Relaxed structures: Pnma PtSi(100) on Pm-3m BaZrO3(100)

5 cells of PtSi(100) on 6 of BaZrO3(100), with [001] along [011]; the film is strained by +0.0% and −1.3% in the plane and +0.9% along its normal. The learned potential PET-MAD placed the film on the substrate, for up to three pairs of terminations. DFT then relaxed up to 6 Å on each side of the interface, with the rest of the substrate held and the rest of the film rigid, and the same atoms of each slab alone.

The interface (30 Ba, 90 O, 50 Pt, 50 Si and 30 Zr atoms), relaxed in r2SCAN+rVV10:
250
Lattice="4.1947 4.1947 0 -12.5841 12.5841 0 0 0 48" pbc="T T F"
O 2.089 2.092 7.081
O -2.106 6.287 7.081
O 2.089 6.287 7.081
O -6.301 10.481 7.081
O -2.106 10.481 7.081
O -6.301 14.676 7.081
Ba -4.188 4.197 7.231
Ba 0.007 4.197 7.231
Ba -8.383 8.392 7.231
Ba -4.188 8.392 7.231
Ba -12.577 12.586 7.231
Ba -8.383 12.586 7.231
Zr -2.097 2.097 9.123
O -0.001 2.091 9.149
Zr 2.098 2.097 9.123
O -2.099 4.192 9.149
O 2.095 4.192 9.149
Zr -6.291 6.291 9.123
O -4.196 6.285 9.149
Zr -2.097 6.291 9.123
O -0.001 6.285 9.149
O -6.294 8.387 9.149
O -2.099 8.387 9.149
Zr -10.486 10.486 9.123
O -8.391 10.48 9.149
Zr -6.291 10.486 9.123
O -4.196 10.48 9.149
O -10.489 12.582 9.149
O -6.294 12.582 9.149
O -8.391 14.675 9.149
Ba 0 -0.001 11.296
O 2.097 2.096 11.273
Ba -4.195 4.194 11.296
Ba 0 4.194 11.296
O -2.098 6.29 11.273
O 2.097 6.29 11.273
Ba -8.389 8.389 11.296
Ba -4.194 8.389 11.296
O -6.293 10.485 11.273
O -2.098 10.485 11.273
Ba -8.389 12.583 11.296
O -6.293 14.68 11.273
Zr -2.097 2.097 13.363
O 0 2.097 13.363
Zr 2.097 2.097 13.363
O -2.097 4.195 13.363
O 2.097 4.195 13.363
Zr -6.292 6.292 13.363
O -4.195 6.292 13.363
Zr -2.097 6.292 13.363
O 0 6.292 13.363
O -6.292 8.389 13.363
O -2.097 8.389 13.363
Zr -10.487 10.487 13.363
O -8.389 10.487 13.363
Zr -6.292 10.487 13.363
O -4.195 10.487 13.363
O -10.487 12.584 13.363
O -6.292 12.584 13.363
O -8.389 14.681 13.363
Ba 0 0 15.46
O -2.097 2.097 15.46
O 2.097 2.097 15.46
Ba -4.195 4.195 15.46
Ba 0 4.195 15.46
O -6.292 6.292 15.46
O -2.097 6.292 15.46
Ba -8.389 8.389 15.46
Ba -4.195 8.389 15.46
O -10.487 10.487 15.46
O -6.292 10.487 15.46
Ba -8.389 12.584 15.46
Zr -2.097 2.097 17.558
O 0 2.097 17.558
Zr 2.097 2.097 17.558
O -2.097 4.195 17.558
O 2.097 4.195 17.558
Zr -6.292 6.292 17.558
O -4.195 6.292 17.558
Zr -2.097 6.292 17.558
O 0 6.292 17.558
O -6.292 8.389 17.558
O -2.097 8.389 17.558
Zr -10.487 10.487 17.558
O -8.389 10.487 17.558
Zr -6.292 10.487 17.558
O -4.195 10.487 17.558
O -10.487 12.584 17.558
O -6.292 12.584 17.558
O -8.389 14.681 17.558
Ba 0 0 19.655
O -2.097 2.097 19.655
O 2.097 2.097 19.655
Ba -4.195 4.195 19.655
Ba 0 4.195 19.655
O -6.292 6.292 19.655
O -2.097 6.292 19.655
Ba -8.389 8.389 19.655
Ba -4.195 8.389 19.655
O -10.487 10.487 19.655
O -6.292 10.487 19.655
Ba -8.389 12.584 19.655
O 0.019 2.088 21.635
O -4.215 6.301 21.604
Zr -2.091 2.091 21.73
O -2.105 4.19 21.686
O 2.124 4.175 21.727
Zr -6.282 6.288 21.745
Zr -2.11 6.292 21.729
O -6.309 8.394 21.723
O -2.11 8.403 21.724
O -8.385 10.489 21.706
O -10.47 12.58 21.695
Zr 2.092 2.093 21.75
O -0.002 6.279 21.794
Zr -10.478 10.493 21.76
Zr -6.294 10.482 21.787
O -4.2 10.493 21.837
O -6.29 12.586 21.849
O -8.379 14.666 21.84
Ba -0.003 4.114 23.74
Ba -4.181 4.245 23.719
Ba 0.03 0.066 23.801
O -1.858 2.104 23.773
O -2.396 6.288 23.761
Ba -4.257 8.339 23.787
Ba -8.433 12.534 23.814
O 1.902 2.005 23.904
O -6.057 6.341 23.893
Ba -8.311 8.435 23.858
O -6.432 10.337 23.947
O -10.322 10.679 23.899
O -0.018 6.297 25.306
O -2.015 4.184 25.47
O -2.255 8.248 25.545
O -4.149 10.521 25.512
O -6.289 12.583 25.527
O -8.438 14.637 25.498
O 2.187 4.293 25.552
Zr -1.956 6.201 25.788
Zr 1.892 6.342 25.802
Zr -2.198 10.15 25.933
Zr -6.497 14.55 25.907
Zr 2.201 2.378 25.961
Zr -6.064 10.656 26.023
O -4.091 5.727 26.148
O -6.071 8.241 26.12
O -8.396 10.389 26.123
O -10.79 12.666 26.121
O -0.051 2.431 26.204
Si -0.537 2.735 27.805
Si -3.78 5.245 27.763
Si -6.004 8.084 27.796
Si -8.427 10.283 27.815
Si -11.014 12.746 27.8
Pt -2.989 3.076 28.532
Pt -5.82 5.845 28.743
Pt -1.957 6.771 28.718
Pt -10.603 10.614 28.721
Pt -0.549 0.557 28.786
Pt -8.148 8.159 28.788
Pt -6.849 11.8 28.798
Pt -9.517 14.429 28.774
Pt 0.735 4.341 28.913
Pt -4.478 9.499 28.859
Si -1.489 4.676 29.57
Si -4.048 7.306 29.637
Si -9.008 12.287 29.639
Si 1.004 2.175 29.792
Si -6.592 9.729 29.812
Si -0.68 8.081 30.342
Si -5.712 13.105 30.548
Si -8.224 15.622 30.508
Si 1.881 5.634 30.58
Si -3.202 10.62 30.642
Pt -2.679 3.66 31.463
Pt -5.134 6.085 31.53
Pt -10.198 11.152 31.528
Pt -0.12 1.073 31.619
Pt -2.268 6.512 31.604
Pt -7.703 8.637 31.631
Pt -9.822 14.036 31.643
Pt 0.226 3.994 31.687
Pt -4.785 8.984 31.675
Pt -7.332 11.533 31.65
Si 2.433 3.654 32.542
Si -0.073 6.225 32.504
Si -2.558 8.678 32.533
Si -7.623 13.739 32.548
Si -5.135 11.191 32.568
Si -0.934 2.793 33.384
Si -3.451 5.309 33.384
Si -5.968 7.826 33.384
Si -8.485 10.343 33.384
Si -11.002 12.86 33.384
Pt 0.691 4.42 34.417
Pt 3.565 4.783 34.355
Pt -1.826 6.937 34.417
Pt 1.048 7.3 34.355
Pt -4.343 9.454 34.417
Pt -1.469 9.817 34.355
Pt -6.86 11.971 34.417
Pt -3.986 12.333 34.355
Pt -9.377 14.488 34.417
Pt -6.503 14.85 34.355
Si 0.993 2.216 35.385
Si -1.523 4.732 35.385
Si -4.04 7.249 35.385
Si -6.557 9.766 35.385
Si -9.074 12.283 35.385
Si 1.797 5.544 36.258
Si -0.72 8.06 36.258
Si -3.236 10.577 36.258
Si -5.753 13.094 36.258
Si -8.27 15.611 36.258
Pt -0.181 1.053 37.143
Pt -2.698 3.57 37.143
Pt -5.215 6.087 37.143
Pt -7.732 8.603 37.143
Pt -10.249 11.12 37.143
Pt 0.177 3.929 37.229
Pt -2.34 6.446 37.229
Pt -4.857 8.963 37.229
Pt -7.374 11.48 37.229
Pt -9.891 13.996 37.229
Si 2.4 3.633 38.29
Si -0.117 6.15 38.29
Si -2.634 8.667 38.29
Si -5.151 11.184 38.29
Si -7.668 13.7 38.29
Si -0.925 2.821 39.121
Si -3.442 5.338 39.121
Si -5.958 7.855 39.121
Si -8.475 10.372 39.121
Si -10.992 12.888 39.121
Pt -0.569 0.661 39.977
Pt -3.086 3.178 39.977
Pt -5.603 5.695 39.977
Pt -8.119 8.212 39.977
Pt -10.636 10.728 39.977
Pt 0.666 4.418 40.092
Pt -1.851 6.934 40.092
Pt -4.368 9.451 40.092
Pt -6.885 11.968 40.092
Pt -9.402 14.485 40.092
Si 0.996 2.227 40.923
Si -1.521 4.744 40.923
Si -4.038 7.261 40.923
Si -6.555 9.778 40.923
Si -9.072 12.295 40.923

The strained slab of Pnma PtSi(100) alone (50 Pt and 50 Si atoms), relaxed in r2SCAN+rVV10:
100
Lattice="4.1947 4.1947 0 -12.5841 12.5841 0 0 0 26.88" pbc="T T F"
Si -0.951 2.762 6.868
Si -3.468 5.279 6.868
Si -5.984 7.795 6.868
Si -8.501 10.312 6.868
Si -11.018 12.829 6.868
Pt 3.558 4.755 7.719
Pt 1.042 7.271 7.719
Pt -1.475 9.788 7.719
Pt -3.992 12.305 7.719
Pt -6.509 14.822 7.719
Pt 0.598 4.311 7.892
Pt -1.919 6.827 7.892
Pt -4.436 9.344 7.892
Pt -6.952 11.861 7.892
Pt -9.469 14.378 7.892
Si 0.957 2.152 8.703
Si -1.56 4.669 8.703
Si -4.077 7.186 8.703
Si -6.593 9.703 8.703
Si -9.11 12.22 8.703
Si 1.878 5.585 9.516
Si -0.639 8.102 9.516
Si -3.156 10.619 9.516
Si -5.673 13.135 9.516
Si -8.19 15.652 9.516
Pt -0.087 1.101 10.609
Pt -2.604 3.618 10.609
Pt -5.121 6.134 10.609
Pt -7.638 8.651 10.609
Pt -10.155 11.168 10.609
Pt 0.266 3.971 10.712
Pt -2.251 6.487 10.712
Pt -4.768 9.004 10.712
Pt -7.285 11.521 10.712
Pt -9.801 14.038 10.712
Si 2.48 3.669 11.561
Si -0.037 6.186 11.561
Si -2.554 8.703 11.561
Si -5.07 11.219 11.561
Si -7.587 13.736 11.561
Si -0.919 2.782 12.436
Si -3.436 5.299 12.436
Si -5.953 7.816 12.436
Si -8.469 10.332 12.436
Si -10.986 12.849 12.436
Pt 3.58 4.772 13.407
Pt 1.063 7.289 13.407
Pt -1.453 9.806 13.407
Pt -3.97 12.323 13.407
Pt -6.487 14.839 13.407
Pt 0.706 4.41 13.47
Pt -1.811 6.927 13.47
Pt -4.328 9.443 13.47
Pt -6.845 11.96 13.47
Pt -9.361 14.477 13.47
Si 1.009 2.205 14.437
Si -1.508 4.722 14.437
Si -4.025 7.238 14.437
Si -6.542 9.755 14.437
Si -9.058 12.272 14.437
Si 1.813 5.533 15.31
Si -0.704 8.05 15.31
Si -3.221 10.567 15.31
Si -5.738 13.084 15.31
Si -8.255 15.6 15.31
Pt -0.166 1.042 16.195
Pt -2.683 3.559 16.195
Pt -5.199 6.076 16.195
Pt -7.716 8.593 16.195
Pt -10.233 11.11 16.195
Pt 0.192 3.918 16.281
Pt -2.325 6.435 16.281
Pt -4.842 8.952 16.281
Pt -7.358 11.469 16.281
Pt -9.875 13.986 16.281
Si 2.415 3.622 17.342
Si -0.102 6.139 17.342
Si -2.619 8.656 17.342
Si -5.136 11.173 17.342
Si -7.652 13.69 17.342
Si -0.909 2.81 18.173
Si -3.426 5.327 18.173
Si -5.943 7.844 18.173
Si -8.46 10.361 18.173
Si -10.977 12.878 18.173
Pt -0.553 0.65 19.029
Pt -3.07 3.167 19.029
Pt -5.587 5.684 19.029
Pt -8.104 8.201 19.029
Pt -10.621 10.718 19.029
Pt 0.681 4.407 19.144
Pt -1.835 6.924 19.144
Pt -4.352 9.44 19.144
Pt -6.869 11.957 19.144
Pt -9.386 14.474 19.144
Si 1.011 2.217 19.975
Si -1.506 4.734 19.975
Si -4.023 7.25 19.975
Si -6.54 9.767 19.975
Si -9.056 12.284 19.975

The interface (30 Ba, 90 O, 50 Pt, 50 Si and 30 Zr atoms), relaxed in r2SCAN+rVV10:
250
Lattice="4.1947 4.1947 0 -12.5841 12.5841 0 0 0 48" pbc="T T F"
O 0.002 2.095 6.931
O -2.094 4.192 6.932
O 2.101 4.192 6.932
O -4.192 6.289 6.931
O 0.002 6.289 6.931
O -6.289 8.387 6.932
O -2.094 8.387 6.932
O -8.387 10.484 6.931
O -4.192 10.484 6.931
O -10.483 12.582 6.932
O -6.289 12.582 6.932
O -8.387 14.679 6.931
Zr 2.096 2.093 6.958
Zr -2.099 6.288 6.958
Zr 2.095 6.288 6.958
Zr -6.294 10.483 6.958
Zr -2.099 10.483 6.958
Zr -6.294 14.677 6.958
O -2.095 2.096 8.941
Ba -0.002 4.192 8.866
Ba 4.193 4.192 8.866
O -6.29 6.29 8.941
O -2.095 6.291 8.941
Ba -4.197 8.387 8.866
Ba -0.002 8.387 8.866
O -10.485 10.485 8.941
O -6.29 10.485 8.941
Ba -8.391 12.581 8.866
Ba -4.197 12.581 8.866
O -10.485 14.68 8.941
O 0.001 2.095 11.052
Zr 2.095 2.096 11.061
O -2.094 4.194 11.053
O 2.1 4.194 11.053
O -4.193 6.289 11.052
Zr -2.1 6.291 11.061
O 0.001 6.289 11.052
Zr 2.095 6.291 11.061
O -6.289 8.388 11.053
O -2.094 8.388 11.053
O -8.388 10.484 11.052
Zr -6.294 10.486 11.061
O -4.193 10.484 11.052
Zr -2.1 10.486 11.061
O -10.484 12.583 11.053
O -6.289 12.583 11.053
O -8.388 14.679 11.052
Zr -6.294 14.68 11.061
Ba 0 0 13.136
O -2.097 2.097 13.136
O 2.097 2.097 13.136
Ba -4.195 4.195 13.136
Ba 0 4.195 13.136
O -6.292 6.292 13.136
O -2.097 6.292 13.136
Ba -8.389 8.389 13.136
Ba -4.195 8.389 13.136
O -10.487 10.487 13.136
O -6.292 10.487 13.136
Ba -8.389 12.584 13.136
Zr -2.097 2.097 15.234
O 0 2.097 15.234
Zr 2.097 2.097 15.234
O -2.097 4.195 15.234
O 2.097 4.195 15.234
Zr -6.292 6.292 15.234
O -4.195 6.292 15.234
Zr -2.097 6.292 15.234
O 0 6.292 15.234
O -6.292 8.389 15.234
O -2.097 8.389 15.234
Zr -10.487 10.487 15.234
O -8.389 10.487 15.234
Zr -6.292 10.487 15.234
O -4.195 10.487 15.234
O -10.487 12.584 15.234
O -6.292 12.584 15.234
O -8.389 14.681 15.234
Ba 0 0 17.331
O -2.097 2.097 17.331
O 2.097 2.097 17.331
Ba -4.195 4.195 17.331
Ba 0 4.195 17.331
O -6.292 6.292 17.331
O -2.097 6.292 17.331
Ba -8.389 8.389 17.331
Ba -4.195 8.389 17.331
O -10.487 10.487 17.331
O -6.292 10.487 17.331
Ba -8.389 12.584 17.331
Zr -2.097 2.097 19.428
O 0 2.097 19.428
Zr 2.097 2.097 19.428
O -2.097 4.195 19.428
O 2.097 4.195 19.428
Zr -6.292 6.292 19.428
O -4.195 6.292 19.428
Zr -2.097 6.292 19.428
O 0 6.292 19.428
O -6.292 8.389 19.428
O -2.097 8.389 19.428
Zr -10.487 10.487 19.428
O -8.389 10.487 19.428
Zr -6.292 10.487 19.428
O -4.195 10.487 19.428
O -10.487 12.584 19.428
O -6.292 12.584 19.428
O -8.389 14.681 19.428
Ba -4.194 4.212 21.5
Ba 0.006 4.185 21.542
O -2.127 6.319 21.515
O 2.086 6.274 21.532
Ba -8.375 8.399 21.478
Ba -4.193 8.393 21.547
O -10.519 10.523 21.549
O -6.306 10.482 21.486
Ba -12.574 12.586 21.505
Ba -8.388 12.569 21.54
O -10.472 14.667 21.515
O -2.064 10.448 21.551
O -4.161 10.553 23.522
O -6.255 12.623 23.532
Zr -2.092 2.103 23.559
O -0.026 2.106 23.584
O -2.081 4.17 23.584
O 2.117 4.228 23.638
Zr -6.298 6.303 23.587
O 0.03 6.329 23.632
O -6.231 8.384 23.572
Zr -10.474 10.48 23.582
O -8.396 10.533 23.566
O -4.234 6.282 23.686
Zr -2.082 6.314 23.701
O -2.102 8.435 23.743
Zr -6.252 10.524 23.654
O -10.473 12.551 23.685
Zr -10.458 14.694 23.703
O -8.344 14.714 23.736
Ba -8.286 8.495 25.364
Ba 0.033 0.125 25.515
Ba -4.07 4.216 25.514
O 1.943 2.049 25.63
O -2.157 6.156 25.63
O -6.285 10.516 25.612
Ba 0.004 4.178 25.821
Ba -4.217 8.314 25.896
Ba -8.437 12.533 25.888
O 2.075 6.275 25.969
O -2.421 10.681 26.032
O -6.096 14.375 26.029
Si 1.988 6.192 27.667
Si -2.893 10.935 27.652
Si -5.85 13.903 27.65
Pt -5.282 11.512 28.062
Si -0.815 8.461 28.376
Si -8.333 15.976 28.379
Pt 2.059 4.066 28.799
Pt -0.14 6.268 28.796
Pt -0.789 3.419 28.966
Pt -5.909 8.423 28.968
Pt -3.014 8.95 28.957
Pt -8.366 10.884 28.969
Pt -7.838 13.777 28.952
Pt -3.428 5.928 29.106
Pt -10.867 13.366 29.107
Si -8.184 8.608 29.529
Si -0.449 1.301 29.878
Si -2.908 3.761 29.876
Si -10.435 11.229 29.949
Si -5.565 6.356 29.95
Si 0.437 4.646 30.714
Si -2.079 7.159 30.671
Si -4.669 9.673 30.682
Si -7.119 12.125 30.682
Si -9.633 14.714 30.669
Pt -4.904 11.889 31.599
Pt 2.657 4.338 31.728
Pt 0.13 6.865 31.727
Pt -1.179 3.03 31.829
Pt -6.209 8.037 31.837
Pt -2.401 9.366 31.786
Pt -8.756 10.584 31.837
Pt -7.426 14.392 31.784
Pt -3.696 5.537 31.884
Pt -11.255 13.097 31.885
Si 1.034 2.727 32.716
Si -1.483 5.244 32.716
Si -4.016 7.753 32.724
Si -6.522 10.272 32.688
Si -9.04 12.778 32.723
Si 1.83 6.035 33.576
Si -0.687 8.552 33.576
Si -3.203 11.069 33.576
Si -5.72 13.585 33.576
Si -8.237 16.102 33.576
Pt 2.135 3.831 34.547
Pt -0.382 6.348 34.547
Pt -2.899 8.864 34.547
Pt -5.416 11.381 34.547
Pt -7.933 13.898 34.547
Pt -0.74 3.468 34.61
Pt -3.256 5.985 34.61
Pt -5.773 8.502 34.61
Pt -8.29 11.019 34.61
Pt -10.807 13.535 34.61
Si -0.437 1.263 35.577
Si -2.954 3.78 35.577
Si -5.47 6.297 35.577
Si -7.987 8.814 35.577
Si -10.504 11.331 35.577
Si 0.367 4.591 36.45
Si -2.15 7.108 36.45
Si -4.667 9.625 36.45
Si -7.183 12.142 36.45
Si -9.7 14.659 36.45
Pt 2.583 4.295 37.335
Pt 0.067 6.812 37.335
Pt -2.45 9.329 37.335
Pt -4.967 11.846 37.335
Pt -7.484 14.363 37.335
Pt -1.254 2.977 37.421
Pt -3.77 5.494 37.421
Pt -6.287 8.011 37.421
Pt -8.804 10.527 37.421
Pt -11.321 13.044 37.421
Si 0.969 2.681 38.482
Si -1.547 5.198 38.482
Si -4.064 7.714 38.482
Si -6.581 10.231 38.482
Si -9.098 12.748 38.482
Si 1.84 6.064 39.313
Si -0.677 8.58 39.313
Si -3.194 11.097 39.313
Si -5.711 13.614 39.313
Si -8.228 16.131 39.313
Pt 2.196 3.904 40.169
Pt -0.321 6.42 40.169
Pt -2.838 8.937 40.169
Pt -5.355 11.454 40.169
Pt -7.872 13.971 40.169
Pt -0.764 3.465 40.284
Pt -3.281 5.982 40.284
Pt -5.798 8.499 40.284
Pt -8.315 11.016 40.284
Pt -10.832 13.533 40.284
Si -0.435 1.275 41.115
Si -2.951 3.792 41.115
Si -5.468 6.309 41.115
Si -7.985 8.826 41.115
Si -10.502 11.342 41.115
